Relaxed structures from a DFT study of interstitial H in amorphous Ga-Zn oxide (Ga:Zn = 2:1)

They can include metastable forms and reference structures, such as a clean host or a free molecule. Learned potentials proposed many of the starting structures, and made any amorphous part.

A periodic cell (Ga48HO96Zn24, charge -1), relaxed in r2SCAN:
169
Lattice="12.835 0 0 0 12.835 0 0 0 12.835" pbc="T T T"
Ga 5.103 2.211 0.073
Ga 9.153 8.014 0.078
O 0.986 12.826 0.165
Ga 10.975 3.185 0.326
O 1.41 9.998 0.261
O 3.774 8.321 0.401
O 9.303 3.736 0.463
O 9.003 0.325 0.648
O 6.804 2.602 0.601
O 2.975 5.493 0.628
O 11.489 12.044 0.583
O 9.382 9.829 0.657
O 10.816 7.194 0.839
O 5.632 5.984 0.879
Ga 3.256 10.017 0.868
O 3.636 1.641 0.992
O 0.693 7.037 1.022
Ga 0.257 11.204 1.172
Ga 4.068 6.872 1.498
Ga 7.602 1.145 1.562
O 8.512 7.064 1.583
O 6.217 12.82 1.635
O 12.039 9.758 1.917
Zn 10.661 0.392 2.03
O 11.196 2.463 2.033
Zn 1.61 5.536 1.956
Ga 6.853 6.641 2.077
Ga 0.084 8.197 2.305
Ga 10.256 10.024 2.294
Ga 10.136 6.907 2.618
O 5.521 7.863 2.575
O 3.635 10.575 2.596
O 1.254 1.731 2.683
O 0.061 4.74 2.666
O 4.873 3.683 2.805
O 1.011 11.601 2.846
Zn 3.355 2.223 2.893
O 8.166 2.155 2.961
Ga 12.777 2.952 2.95
O 9.841 11.663 2.969
Zn 4.993 12.082 2.962
Zn 9.627 3.404 3.081
O 3.166 6.3 3.093
Zn 6.696 3.456 3.268
O 1.575 8.637 3.303
O 7.195 5.41 3.419
O 9.621 8.671 3.39
O 10.214 5.248 3.542
O 11.852 7.251 3.46
Ga 0.622 0.34 3.721
Ga 2.133 10.345 3.693
O 11.608 0.574 3.939
O 4.362 0.834 3.854
Ga 4.077 4.858 3.944
Ga 5.662 9.035 3.962
O 6.127 10.816 4.019
O 2.701 3.643 4.22
Ga 12.116 5.616 4.304
Zn 2.079 7.252 4.547
O 12.541 3.2 4.821
O 7.085 8.043 4.83
Ga 10.172 12.029 4.752
Ga 6.768 6.165 5.034
Ga 8.711 8.958 4.97
Ga 5.36 1.469 5.242
O 6.611 2.858 5.174
O 9.622 3.084 5.159
O 0.969 5.7 5.181
O 4.371 9.012 5.245
O 4.974 5.836 5.282
O 8.652 10.788 5.321
O 1.318 0.514 5.395
Ga 1.347 3.854 5.392
Zn 9.645 4.965 5.536
O 2.163 10.579 5.466
Zn 11.22 1.897 5.566
Ga 6.946 11.406 5.585
O 9.484 0.597 5.828
Ga 8.167 2.022 5.798
O 11.462 11.254 5.767
O 6.784 0.391 5.895
O 11.277 5.803 6.063
O 7.963 5.566 6.29
Ga 3.943 10.519 6.28
O 4.233 12.333 6.336
Ga 2.859 0.703 6.373
O 4.053 2.138 6.395
O 2.513 7.355 6.433
Zn 4.436 7.452 6.403
O 9.543 8.431 6.475
Zn 0.106 12.293 6.566
O 12.606 8.575 6.658
Zn 11.02 9.698 6.787
Zn 1.488 9.303 6.933
O 6.004 10.636 7.054
O 1.835 3.941 7.152
O 11.871 1.004 7.277
Ga 1.961 5.814 7.335
Ga 12.004 6.979 7.283
Zn 9.965 0.038 7.627
O 8.072 2.853 7.644
Zn 9.032 7.261 7.823
Ga 7.488 4.636 7.86
O 3.077 10.094 7.874
Zn 5.693 12.497 7.851
O 2.003 0.556 8.027
Zn 4.76 2.985 7.981
O 5.553 7.518 7.954
O 0.524 11.077 8.071
O 5.705 4.624 8.301
O 0.506 6.294 8.387
Zn 6.021 9.31 8.491
O 10.434 11.001 8.488
Zn 1.884 2.531 8.603
O 10.834 7.568 8.603
O 8.011 12.587 8.56
Ga 2.32 11.631 8.71
O 5.931 1.447 8.764
O 3.041 6.046 8.838
O 8.275 5.944 8.91
Ga 7.815 1.598 9.048
Ga 4.861 6.14 8.973
Ga 11.861 1.429 9.074
O 10.041 1.345 9.197
O 4.212 12.237 9.329
Ga 12.08 11.084 9.388
O 3.561 2.603 9.498
O 7.755 9.695 9.547
Ga 8.809 11.19 9.488
O 0.168 2.75 9.609
Ga 4.495 1.118 10.036
Ga 1.449 6.535 10.022
O 12.304 12.742 10.227
Ga 11.322 7.96 10.292
O 5.184 9.393 10.428
O 2.036 10.998 10.447
O 12.275 9.622 10.544
Zn 8.192 6.552 10.715
O 2.17 8.106 10.69
O 8.116 2.099 10.828
O 4.967 6.432 10.792
Zn 3.998 10.938 10.76
O 1.663 4.908 10.882
O 12.598 6.884 11.046
Zn 9.671 0.977 11.125
O 9.574 11.829 11.063
H 2.827 0.746 11.163
Ga 0.359 3.609 11.208
O 9.802 7.619 11.207
Ga 6.876 9.445 11.208
Ga 1.219 9.575 11.248
Zn 4.018 8.033 11.314
O 7.36 4.926 11.486
O 5.387 0.922 11.624
O 11.355 1.84 11.927
O 4.619 3.768 11.972
Ga 5.681 5.313 12.031
O 7.418 7.915 12.016
Ga 12.263 0.226 12.066
Ga 7.966 3.348 12.157
Ga 2.853 4.264 12.157
O 7.146 10.979 12.177
O 1.603 2.855 12.398
O 12.066 4.495 12.421
Ga 2.358 1.116 12.613
O 4.063 11.227 12.64
Ga 8.86 11.443 12.725
Zn 5.717 12.158 12.74
Ga 12.205 6.373 12.778

A periodic cell (Ga48HO96Zn24, charge -1), relaxed in HSE06:
169
Lattice="12.835 0 0 0 12.835 0 0 0 12.835" pbc="T T T"
Ga 5.099 2.21 0.061
Ga 9.154 8.021 0.076
O 0.988 12.831 0.163
Ga 10.977 3.181 0.318
O 1.41 10.007 0.253
O 9.31 3.735 0.42
O 3.768 8.321 0.41
O 6.803 2.588 0.574
O 2.975 5.495 0.638
O 11.501 12.048 0.584
O 8.996 0.309 0.682
O 9.386 9.833 0.657
O 10.804 7.179 0.835
O 5.633 5.996 0.877
Ga 3.253 10.019 0.862
O 3.636 1.655 0.986
O 0.674 7.031 1.024
Ga 0.255 11.203 1.169
Ga 4.069 6.873 1.501
Ga 7.594 1.15 1.559
O 8.507 7.08 1.583
O 6.209 12.829 1.634
O 12.034 9.753 1.904
Zn 10.658 0.38 2.034
O 11.198 2.477 2.029
Zn 1.606 5.55 1.965
Ga 6.853 6.649 2.075
Ga 0.074 8.197 2.3
Ga 10.257 10.018 2.293
Ga 10.127 6.907 2.612
O 5.526 7.868 2.578
O 3.611 10.586 2.585
O 1.251 1.736 2.695
O 0.063 4.737 2.677
O 4.873 3.691 2.817
O 0.992 11.6 2.846
Zn 3.365 2.228 2.899
O 8.158 2.178 2.939
Ga 12.774 2.953 2.957
O 9.856 11.649 2.983
Zn 4.992 12.08 2.962
Zn 9.642 3.395 3.09
O 3.173 6.306 3.095
Zn 6.695 3.467 3.278
O 1.557 8.636 3.302
O 7.197 5.421 3.414
O 11.838 7.256 3.447
O 9.619 8.67 3.39
O 10.212 5.255 3.545
Ga 0.617 0.342 3.717
Ga 2.117 10.343 3.679
O 11.608 0.579 3.935
O 4.369 0.836 3.856
Ga 4.077 4.865 3.947
Ga 5.671 9.028 3.97
O 6.119 10.809 4.023
O 2.706 3.658 4.233
Ga 12.106 5.631 4.294
Zn 2.073 7.252 4.547
O 12.555 3.188 4.825
O 7.096 8.04 4.829
Ga 10.156 12.023 4.761
Ga 6.779 6.166 5.03
Ga 8.716 8.958 4.969
Ga 5.363 1.46 5.244
O 6.619 2.836 5.171
O 9.626 3.076 5.163
O 0.95 5.712 5.161
O 4.99 5.836 5.276
O 4.392 9.007 5.257
O 8.637 10.784 5.313
O 1.325 0.477 5.386
Ga 1.342 3.883 5.384
O 2.168 10.546 5.449
Zn 9.655 4.957 5.539
Zn 11.226 1.892 5.565
Ga 6.935 11.399 5.589
O 9.475 0.595 5.829
Ga 8.171 2.021 5.807
O 11.447 11.256 5.773
O 6.773 0.378 5.903
O 11.28 5.808 6.064
O 7.964 5.555 6.285
Ga 3.931 10.508 6.273
O 4.219 12.317 6.32
Ga 2.857 0.694 6.363
O 4.059 2.117 6.399
O 2.523 7.329 6.431
Zn 4.445 7.441 6.403
O 9.539 8.439 6.477
Zn 0.094 12.294 6.567
O 12.605 8.569 6.676
Zn 11.023 9.694 6.788
Zn 1.483 9.307 6.929
O 1.839 3.957 7.142
O 6.002 10.64 7.061
O 11.874 1.006 7.28
Ga 12.015 6.969 7.288
Ga 1.98 5.814 7.36
Zn 9.966 0.055 7.639
O 8.061 2.852 7.646
Zn 9.052 7.257 7.828
Zn 5.656 12.498 7.831
Ga 7.49 4.64 7.859
O 3.067 10.103 7.867
O 2.004 0.555 8.015
Zn 4.768 2.981 7.983
O 5.548 7.518 7.966
O 0.519 11.085 8.074
O 5.708 4.628 8.296
O 0.52 6.297 8.394
Zn 6.024 9.31 8.497
O 10.439 11.006 8.505
Zn 1.889 2.533 8.592
O 10.846 7.55 8.608
O 8.046 12.604 8.569
Ga 2.313 11.635 8.704
O 5.927 1.432 8.761
O 8.279 5.939 8.906
O 3.05 6.049 8.854
Ga 7.8 1.596 9.044
Ga 4.869 6.139 8.983
Ga 11.877 1.433 9.075
O 10.066 1.378 9.192
O 4.197 12.243 9.325
Ga 12.083 11.087 9.393
O 3.565 2.595 9.49
Ga 8.817 11.199 9.495
O 0.179 2.75 9.615
O 7.753 9.717 9.556
Ga 4.491 1.115 10.03
Ga 1.453 6.538 10.033
O 12.299 12.742 10.232
Ga 11.327 7.956 10.294
O 5.189 9.394 10.437
O 2.03 10.991 10.435
O 12.279 9.617 10.537
Zn 8.211 6.534 10.722
O 2.169 8.107 10.7
Zn 3.99 10.935 10.749
O 8.114 2.094 10.813
O 4.972 6.429 10.798
O 1.67 4.915 10.891
Zn 9.684 0.987 11.095
O 12.599 6.884 11.05
O 9.562 11.843 11.073
H 2.811 0.747 11.165
Ga 0.369 3.619 11.205
O 9.813 7.615 11.211
Ga 6.879 9.451 11.211
Ga 1.217 9.576 11.244
Zn 4.022 8.029 11.322
O 7.352 4.919 11.486
O 5.37 0.917 11.619
O 11.355 1.831 11.934
O 4.613 3.776 11.981
Ga 5.68 5.312 12.037
O 7.434 7.923 12.004
Ga 12.268 0.227 12.07
Ga 7.964 3.341 12.14
Ga 2.851 4.27 12.171
O 7.149 10.975 12.188
O 1.605 2.864 12.394
O 12.067 4.491 12.414
Ga 2.354 1.127 12.619
O 4.072 11.209 12.63
Ga 8.857 11.448 12.731
Zn 5.716 12.155 12.743
Ga 12.194 6.367 12.776

A periodic cell (Ga48HO96Zn24, charge -1), relaxed in r2SCAN:
169
Lattice="12.835 0 0 0 12.835 0 0 0 12.835" pbc="T T T"
Ga 4.876 2.313 0.008
Ga 9.159 8.006 0.029
O 1.045 12.659 0.008
Ga 10.864 3.132 0.245
O 1.402 9.919 0.236
H 1.324 3.379 0.352
O 9.181 3.636 0.443
O 4.11 8.697 0.387
O 6.633 2.52 0.535
O 8.939 0.302 0.639
O 11.496 12.05 0.58
O 9.348 9.822 0.656
Ga 1.857 1.199 0.811
O 10.876 7.221 0.8
Ga 3.246 10.211 0.823
O 5.716 5.957 0.964
O 0.763 6.896 0.987
O 3.545 1.703 1.142
Ga 0.207 11.106 1.115
Ga 4.252 7.139 1.369
Ga 7.517 1.166 1.519
O 8.585 7.024 1.544
O 6.215 12.755 1.619
Zn 1.665 5.276 1.806
O 12.029 9.681 1.866
Zn 10.563 0.366 1.983
O 11.115 2.422 1.973
Ga 6.948 6.599 2.102
Ga 0.143 8.13 2.208
Ga 10.251 9.982 2.278
O 1.067 1.576 2.495
O 0.015 4.67 2.627
Ga 10.175 6.903 2.578
O 5.649 7.886 2.596
O 3.599 10.692 2.583
O 5.02 3.774 2.766
O 3.194 6.309 2.784
O 0.973 11.563 2.785
O 8.151 2.146 2.918
Ga 12.656 2.9 2.925
Zn 3.71 2.321 3.006
Zn 9.598 3.411 3.034
O 9.861 11.62 2.972
Zn 5.035 12.054 2.967
O 1.602 8.622 3.245
Zn 6.786 3.489 3.354
O 11.886 7.25 3.398
O 9.629 8.642 3.397
O 10.241 5.238 3.511
O 7.327 5.425 3.485
Ga 0.516 0.232 3.727
Ga 2.133 10.331 3.667
Ga 4.122 4.988 3.77
O 11.55 0.574 3.931
O 4.479 0.82 3.886
Ga 5.738 9.045 3.981
O 6.187 10.821 4.029
O 2.763 3.705 4.071
Ga 12.136 5.62 4.229
Zn 2.089 7.211 4.451
O 12.667 3.042 4.787
Ga 10.188 12.015 4.752
O 7.116 8.065 4.901
O 1.007 5.67 5.011
Ga 8.764 8.935 5.001
O 9.66 3.075 5.134
Ga 6.806 6.192 5.068
O 6.651 2.82 5.216
O 4.986 5.905 5.155
O 4.341 9.037 5.152
O 1.324 0.497 5.319
Ga 5.421 1.411 5.327
Ga 1.423 3.866 5.289
O 2.147 10.58 5.438
O 8.699 10.768 5.356
Zn 9.678 4.973 5.503
Zn 11.236 1.894 5.592
Ga 6.987 11.376 5.61
O 9.503 0.582 5.846
Ga 8.222 2.024 5.834
O 11.501 11.258 5.765
O 6.833 0.351 5.966
O 11.353 5.746 6.021
Ga 3.952 10.515 6.243
Ga 2.862 0.668 6.313
O 4.03 2.125 6.348
O 8.007 5.549 6.296
Zn 4.43 7.481 6.312
O 4.252 12.326 6.303
O 2.527 7.265 6.368
O 9.598 8.392 6.497
O 12.635 8.511 6.637
Zn 0.131 12.326 6.61
Zn 11.078 9.668 6.751
Zn 1.486 9.29 6.895
O 5.99 10.599 7.033
O 1.879 3.93 7.068
O 11.86 1.01 7.301
Ga 12.06 6.907 7.28
Ga 2.064 5.776 7.382
Zn 9.946 12.804 7.63
O 8.123 2.844 7.654
O 5.571 7.537 7.816
O 3.075 10.065 7.823
O 1.94 0.492 7.932
Zn 4.702 3.022 7.927
Ga 7.511 4.621 7.861
Zn 9.06 7.24 7.875
Zn 5.75 12.447 7.866
O 0.498 11.02 8.053
O 5.699 4.623 8.174
O 0.573 6.223 8.391
Zn 1.81 2.481 8.505
Zn 5.982 9.29 8.503
O 10.404 10.972 8.487
O 10.882 7.463 8.596
O 7.942 12.534 8.58
O 5.933 1.465 8.705
Ga 2.306 11.584 8.672
O 8.231 5.939 8.935
O 3.117 5.984 8.901
Ga 4.954 6.174 8.9
Ga 7.827 1.575 9.039
Ga 11.788 1.401 9.106
O 9.969 1.274 9.205
O 4.169 12.241 9.285
O 3.479 2.542 9.403
Ga 12.06 11.031 9.379
Ga 8.772 11.14 9.5
O 0.14 2.712 9.599
O 7.709 9.658 9.564
Ga 4.499 1.132 9.91
Ga 1.473 6.469 10.067
O 12.276 12.703 10.2
Ga 11.286 7.893 10.301
O 5.121 9.457 10.401
O 2.001 10.979 10.407
O 12.251 9.574 10.534
O 5.449 6.655 10.579
O 2.176 8.089 10.624
Zn 7.88 6.567 10.728
O 8.028 2.062 10.831
Zn 3.954 10.977 10.778
O 1.648 4.848 11.01
O 12.605 6.851 11.038
O 9.52 11.775 11.08
Zn 9.557 0.921 11.172
Ga 0.301 3.623 11.162
O 9.729 7.58 11.154
Ga 1.214 9.531 11.201
Ga 6.788 9.458 11.226
Zn 4.031 7.97 11.305
O 7.157 4.894 11.515
O 5.083 0.981 11.608
O 11.243 1.755 11.887
Ga 12.247 0.197 12.029
Ga 5.453 5.455 12.03
Ga 7.797 3.345 12.145
O 4.372 3.884 12.066
O 7.393 7.988 12.088
O 7.042 11.031 12.15
O 11.927 4.465 12.329
O 3.649 6.35 12.49
O 1.036 2.589 12.626
Ga 2.763 4.753 12.594
O 3.89 11.51 12.604
Ga 8.757 11.414 12.732
Zn 5.63 12.248 12.706
Ga 12.21 6.311 12.759

A periodic cell (Ga48HO96Zn24, charge -1), relaxed in HSE06:
169
Lattice="12.835 0 0 0 12.835 0 0 0 12.835" pbc="T T T"
Ga 4.874 2.311 0.002
Ga 9.162 8.014 0.03
O 1.048 12.672 0.013
Ga 10.868 3.131 0.239
O 1.399 9.934 0.225
H 1.297 3.378 0.352
O 9.19 3.637 0.407
O 4.091 8.686 0.403
O 6.635 2.507 0.513
O 11.509 12.055 0.579
O 8.932 0.289 0.664
O 9.353 9.828 0.656
Ga 1.853 1.213 0.813
O 10.867 7.205 0.799
Ga 3.243 10.209 0.817
O 5.726 5.97 0.963
O 0.746 6.895 0.991
O 3.538 1.716 1.136
Ga 0.205 11.105 1.114
Ga 4.255 7.133 1.376
Ga 7.513 1.169 1.517
O 8.582 7.047 1.55
O 6.205 12.768 1.621
Zn 1.657 5.285 1.815
O 12.025 9.676 1.853
Zn 10.561 0.357 1.982
O 11.117 2.434 1.97
Ga 6.951 6.609 2.102
Ga 0.134 8.13 2.207
Ga 10.252 9.979 2.279
O 1.058 1.576 2.492
O 0.011 4.665 2.641
Ga 10.17 6.904 2.575
O 5.654 7.888 2.6
O 3.574 10.709 2.571
O 5.023 3.782 2.773
O 3.203 6.31 2.791
O 0.951 11.561 2.788
O 8.146 2.167 2.896
Ga 12.653 2.899 2.93
Zn 3.72 2.329 3.003
Zn 9.612 3.406 3.042
O 9.877 11.61 2.981
Zn 5.032 12.055 2.971
O 1.588 8.623 3.243
Zn 6.787 3.499 3.359
O 11.878 7.255 3.392
O 9.633 8.644 3.401
O 10.24 5.246 3.515
O 7.331 5.435 3.48
Ga 0.51 0.235 3.724
Ga 2.118 10.331 3.653
Ga 4.125 4.991 3.775
O 11.549 0.579 3.93
O 4.481 0.827 3.887
Ga 5.745 9.039 3.987
O 6.178 10.815 4.033
O 2.775 3.712 4.086
Ga 12.129 5.632 4.224
Zn 2.087 7.21 4.448
O 12.687 3.024 4.788
Ga 10.176 12.014 4.758
O 7.126 8.063 4.898
O 0.995 5.673 4.997
Ga 8.767 8.939 4.999
O 9.664 3.072 5.14
O 5.002 5.904 5.15
Ga 6.817 6.194 5.062
O 6.66 2.799 5.21
O 4.359 9.031 5.164
O 1.33 0.466 5.31
Ga 5.424 1.405 5.327
Ga 1.421 3.882 5.283
O 8.684 10.768 5.346
O 2.152 10.553 5.423
Zn 9.686 4.969 5.508
Zn 11.24 1.891 5.591
Ga 6.975 11.37 5.613
O 9.492 0.582 5.846
Ga 8.227 2.027 5.842
O 11.487 11.262 5.766
O 6.817 0.338 5.976
O 11.357 5.751 6.023
Ga 3.941 10.504 6.237
Ga 2.861 0.661 6.306
O 8.006 5.54 6.292
Zn 4.436 7.468 6.313
O 4.238 12.31 6.289
O 4.039 2.105 6.357
O 2.535 7.242 6.361
O 9.591 8.402 6.499
Zn 0.119 12.329 6.609
O 12.63 8.508 6.656
Zn 11.078 9.669 6.75
Zn 1.477 9.3 6.89
O 5.988 10.603 7.04
O 1.881 3.94 7.059
O 11.859 1.012 7.303
Ga 12.065 6.902 7.286
Ga 2.071 5.774 7.392
Zn 9.941 12.822 7.64
O 8.11 2.844 7.657
O 5.563 7.534 7.828
O 3.064 10.075 7.816
Zn 5.718 12.453 7.845
O 1.944 0.494 7.923
Zn 4.71 3.014 7.936
Ga 7.509 4.626 7.86
Zn 9.073 7.242 7.882
O 0.493 11.031 8.054
O 5.702 4.624 8.176
O 0.581 6.226 8.393
Zn 1.816 2.485 8.5
Zn 5.985 9.288 8.507
O 10.409 10.981 8.501
O 10.889 7.449 8.602
O 7.974 12.551 8.583
O 5.928 1.451 8.712
Ga 2.3 11.589 8.665
O 8.234 5.936 8.931
O 3.119 5.988 8.904
Ga 4.955 6.17 8.909
Ga 7.813 1.575 9.037
Ga 11.801 1.403 9.106
O 9.989 1.304 9.202
O 4.156 12.245 9.28
O 3.481 2.534 9.403
Ga 12.063 11.036 9.382
Ga 8.779 11.151 9.504
O 0.146 2.712 9.604
O 7.711 9.678 9.569
Ga 4.494 1.125 9.912
Ga 1.477 6.472 10.069
O 12.274 12.704 10.204
Ga 11.292 7.89 10.303
O 5.129 9.45 10.407
O 1.995 10.972 10.393
O 12.256 9.571 10.524
O 5.434 6.641 10.589
O 2.173 8.086 10.636
Zn 7.906 6.547 10.739
O 8.027 2.06 10.819
Zn 3.948 10.965 10.758
O 1.65 4.852 11.007
O 12.606 6.85 11.041
Zn 9.571 0.931 11.145
O 9.509 11.788 11.086
Ga 0.306 3.632 11.158
O 9.744 7.578 11.163
Ga 1.214 9.532 11.197
Ga 6.794 9.463 11.225
Zn 4.032 7.962 11.319
O 7.155 4.889 11.519
O 5.066 0.976 11.61
O 11.247 1.748 11.896
Ga 12.256 0.2 12.031
Ga 5.455 5.452 12.037
Ga 7.798 3.338 12.132
O 4.377 3.885 12.071
O 7.411 7.994 12.071
O 7.046 11.025 12.159
O 11.932 4.463 12.326
O 3.653 6.341 12.509
O 1.034 2.596 12.622
Ga 2.766 4.749 12.59
O 3.905 11.481 12.588
Ga 8.755 11.418 12.735
Zn 5.63 12.244 12.711
Ga 12.204 6.309 12.757

A periodic cell (Ga48HO96Zn24, charge -1), relaxed in r2SCAN:
169
Lattice="12.835 0 0 0 12.835 0 0 0 12.835" pbc="T T T"
Ga 9.152 8.008 0.042
O 1.22 12.55 0.14
Ga 10.821 3.147 0.232
O 1.391 9.868 0.265
O 4.078 8.656 0.412
O 9.151 3.686 0.507
O 11.604 12.238 0.542
O 6.602 2.529 0.567
O 8.903 0.28 0.652
O 9.342 9.82 0.677
Ga 1.846 1.297 0.76
O 10.857 7.209 0.799
Ga 3.221 10.197 0.818
O 0.757 6.895 0.981
O 3.543 1.774 1.135
O 5.682 5.788 1.07
Ga 0.231 11.179 1.1
Ga 4.202 7.106 1.389
Ga 7.492 1.152 1.536
O 8.567 7.033 1.567
O 6.2 12.733 1.597
Zn 1.619 5.255 1.788
O 12.026 9.716 1.81
Zn 10.586 0.374 1.93
O 11.099 2.433 1.971
H 5.26 4.488 1.952
Ga 6.94 6.6 2.119
Ga 0.146 8.167 2.166
Ga 10.267 9.994 2.287
O 1.104 1.634 2.507
O 12.826 4.685 2.643
Ga 10.18 6.917 2.584
O 5.624 7.86 2.588
O 3.565 10.72 2.576
O 5.036 3.925 2.754
O 3.163 6.309 2.81
O 8.125 2.147 2.929
Ga 12.636 2.914 2.917
O 0.903 11.562 2.851
Zn 5.003 12.071 2.948
Zn 3.58 2.313 2.999
Zn 9.594 3.419 3.008
O 9.898 11.641 2.964
O 1.588 8.644 3.241
O 11.903 7.273 3.378
O 9.642 8.653 3.408
Zn 6.837 3.488 3.482
O 10.227 5.258 3.522
O 7.288 5.426 3.52
Ga 0.515 0.27 3.738
Ga 2.101 10.36 3.671
O 4.585 0.929 3.797
Ga 4.034 5.075 3.895
O 11.55 0.613 3.959
Ga 5.716 9.046 3.967
O 6.155 10.826 4.013
O 2.828 3.692 4.149
Ga 12.134 5.645 4.224
Zn 1.996 7.285 4.504
Ga 10.198 12.05 4.744
O 12.667 3.055 4.787
O 7.113 8.081 4.881
O 1.017 5.665 4.992
Ga 8.769 8.953 5.006
O 9.631 3.088 5.132
Ga 6.808 6.224 5.108
O 4.328 9.042 5.15
O 4.986 5.919 5.219
O 1.318 0.533 5.338
O 6.612 2.808 5.272
Ga 1.407 3.867 5.314
O 8.685 10.787 5.327
Ga 5.389 1.359 5.371
O 2.133 10.587 5.446
Zn 9.684 4.982 5.514
Zn 11.224 1.917 5.601
Ga 6.97 11.372 5.591
O 11.463 11.304 5.829
O 9.488 0.592 5.861
Ga 8.212 2.026 5.872
O 6.832 0.339 5.987
O 11.357 5.775 6.02
Ga 3.941 10.543 6.232
O 4.245 12.36 6.208
O 8.009 5.557 6.315
Ga 2.839 0.681 6.364
O 4.011 2.129 6.364
O 2.508 7.265 6.39
Zn 4.398 7.526 6.352
O 9.567 8.428 6.529
O 12.618 8.529 6.631
Zn 0.117 12.368 6.649
Zn 11.063 9.697 6.814
Zn 1.445 9.344 6.919
O 5.959 10.599 7.016
O 1.877 3.941 7.082
O 11.843 1.053 7.321
Ga 12.054 6.928 7.298
Ga 2.058 5.78 7.416
Zn 9.998 12.778 7.614
O 8.129 2.85 7.677
O 5.571 7.527 7.824
O 3.062 10.088 7.814
Zn 4.698 3.025 7.938
Ga 7.512 4.624 7.881
Zn 9.047 7.273 7.917
Zn 5.837 12.429 7.913
O 1.923 0.491 7.966
O 0.467 11.042 8.092
O 5.7 4.624 8.19
O 0.564 6.24 8.409
Zn 5.977 9.288 8.495
O 10.413 10.983 8.527
Zn 1.759 2.508 8.565
O 10.878 7.499 8.609
O 7.872 12.502 8.622
O 5.94 1.484 8.711
Ga 2.282 11.583 8.693
O 3.111 5.975 8.928
Ga 4.946 6.169 8.915
O 8.226 5.945 8.957
Ga 11.744 1.454 9.136
Ga 7.848 1.566 9.069
O 9.919 1.22 9.191
O 4.18 12.221 9.255
O 3.463 2.525 9.397
O 0.057 2.823 9.547
Ga 8.756 11.121 9.505
Ga 12.058 11.104 9.467
O 7.707 9.617 9.551
Ga 4.491 1.112 9.883
Ga 1.442 6.44 10.107
O 12.314 12.793 10.239
Ga 11.28 7.921 10.322
O 5.118 9.412 10.389
O 2.004 10.956 10.419
O 5.431 6.636 10.603
O 12.251 9.591 10.56
O 2.16 8.059 10.66
Zn 3.964 10.943 10.745
Zn 7.87 6.548 10.754
O 8.029 2.055 10.867
O 1.644 4.812 11.041
O 12.577 6.842 11.049
O 9.504 11.732 11.083
Zn 9.555 0.861 11.201
Ga 0.33 3.544 11.23
O 9.708 7.615 11.156
Ga 6.783 9.413 11.216
Ga 1.208 9.517 11.233
Zn 4.009 7.939 11.331
O 5.088 0.925 11.579
O 7.138 4.888 11.558
O 11.117 1.795 11.86
Ga 5.417 5.42 12.038
Ga 12.508 0.479 12.062
O 4.362 3.842 12.062
O 7.369 7.954 12.121
O 7.044 10.982 12.137
Ga 7.797 3.336 12.178
O 0.855 2.103 12.256
O 11.966 4.443 12.393
O 3.66 6.28 12.533
Ga 2.72 4.656 12.633
O 3.939 11.427 12.575
Ga 8.742 11.396 12.735
Zn 5.647 12.198 12.689
Ga 4.88 2.255 12.79
Ga 12.2 6.287 12.77
